Relaxed structures: Amm2 BaTiO3(010) on F-43m CdTe(110)

4 cells of BaTiO3(010) on 3 of CdTe(110), with [100] along [1-1-2]; the film is strained by +0.6% and −0.5% in the plane and +0.3% along its normal. The learned potential PET-MAD placed the film on the substrate, for up to three pairs of terminations. DFT then relaxed up to 6 Å on each side of the interface, with the rest of the substrate held and the rest of the film rigid, and the same atoms of each slab alone.

The strained slab of Amm2 BaTiO3(010) alone (28 Ba, 84 O and 28 Ti atoms), relaxed in r2SCAN+rVV10:
140
Lattice="4.6152 6.5269 0 -9.2304 6.5269 0 0 0 33.6" pbc="T T F"
O -3.691 3.296 7.131
O -8.307 6.559 7.132
O -1.384 6.559 7.131
O -5.999 9.823 7.131
Ba 0.939 2.457 8.174
Ba -3.676 5.721 8.175
Ba 3.246 5.721 8.175
Ba -1.369 8.984 8.175
O -1.246 4.024 8.301
O -5.862 7.287 8.301
O 1.061 7.287 8.301
O -3.554 10.55 8.301
Ti -2.706 2.585 8.372
Ti -7.321 5.849 8.372
Ti -0.399 5.848 8.372
Ti -5.013 9.112 8.372
O -1.235 1.57 9.634
O -5.851 4.833 9.634
O 1.072 4.834 9.634
O -3.543 8.097 9.635
O -3.604 3.244 9.796
O -8.219 6.507 9.796
O -1.296 6.508 9.796
O -5.912 9.771 9.796
Ti -0.341 0.832 11.101
O 0.994 2.477 11.101
Ti -4.956 4.095 11.101
Ba -1.384 4.083 11.147
Ti 1.966 4.095 11.101
O -3.621 5.74 11.101
O 3.301 5.741 11.101
Ba -5.999 7.346 11.147
Ba 0.924 7.346 11.147
Ti -2.649 7.359 11.101
O -1.314 9.004 11.102
Ba -3.692 10.61 11.147
O -1.325 1.638 12.487
O -5.94 4.901 12.487
O 0.983 4.902 12.487
O -3.632 8.165 12.487
O -3.627 3.264 12.583
O -8.242 6.528 12.583
O -1.319 6.528 12.583
O -5.934 9.791 12.583
Ti -2.652 2.457 13.958
Ba 0.903 2.458 13.957
O -1.305 4.114 13.957
Ti -7.268 5.72 13.958
Ba -3.712 5.721 13.957
Ti -0.345 5.72 13.958
Ba 3.211 5.721 13.957
O -5.92 7.378 13.957
O 1.003 7.378 13.957
Ti -4.96 8.984 13.958
Ba -1.405 8.985 13.957
O -3.613 10.641 13.957
O -1.289 1.625 15.394
O -3.596 3.255 15.363
O -5.904 4.888 15.394
O 1.018 4.888 15.394
O -8.212 6.518 15.363
O -1.289 6.518 15.363
O -3.597 8.151 15.394
O -5.904 9.782 15.363
Ti -0.345 0.825 16.8
O 1.003 2.482 16.799
Ti -4.96 4.088 16.8
Ba -1.405 4.09 16.799
Ti 1.963 4.088 16.8
O -3.613 5.746 16.799
O 3.31 5.746 16.799
Ba -6.02 7.353 16.799
Ti -2.653 7.352 16.8
Ba 0.903 7.353 16.799
O -1.305 9.009 16.799
Ba -3.712 10.617 16.799
O -1.289 1.623 18.205
O -3.597 3.256 18.236
O -5.904 4.887 18.205
O 1.019 4.887 18.205
O -8.212 6.52 18.236
O -1.289 6.52 18.236
O -3.596 8.15 18.205
O -5.904 9.783 18.236
Ti -2.652 2.457 19.642
Ba 0.903 2.458 19.641
O -1.305 4.114 19.641
Ti -7.268 5.72 19.642
Ba -3.712 5.721 19.641
Ti -0.345 5.72 19.642
Ba 3.211 5.721 19.641
O -5.92 7.378 19.641
O 1.003 7.378 19.641
Ti -4.96 8.984 19.642
Ba -1.405 8.985 19.641
O -3.613 10.641 19.641
O -3.596 3.255 21.047
O -8.212 6.518 21.047
O -1.289 6.518 21.047
O -5.904 9.782 21.047
O -1.289 1.625 21.078
O -5.904 4.888 21.078
O 1.018 4.888 21.078
O -3.597 8.151 21.078
Ba -1.379 4.081 22.446
Ba -5.995 7.344 22.446
Ba 0.928 7.344 22.446
Ba -3.687 10.607 22.446
Ti -0.334 0.828 22.502
O 1.004 2.482 22.495
Ti -4.949 4.092 22.502
Ti 1.973 4.092 22.502
O -3.611 5.745 22.495
O 3.312 5.746 22.495
Ti -2.642 7.355 22.502
O -1.303 9.009 22.495
O -3.6 3.251 23.811
O -8.215 6.514 23.811
O -1.293 6.514 23.811
O -5.908 9.778 23.811
O -1.227 1.576 23.96
O -5.842 4.839 23.96
O 1.081 4.839 23.96
O -3.535 8.103 23.96
Ti -2.701 2.575 25.222
Ti -7.316 5.839 25.222
Ti -0.393 5.839 25.222
Ti -5.009 9.102 25.222
O -1.23 4.027 25.302
O -5.845 7.29 25.302
O 1.078 7.29 25.302
O -3.538 10.554 25.302
Ba 0.946 2.455 25.45
Ba -3.669 5.719 25.45
Ba 3.254 5.719 25.45
Ba -1.361 8.982 25.45
O -3.666 3.287 26.481
O -8.281 6.551 26.481
O -1.358 6.551 26.481
O -5.973 9.814 26.481
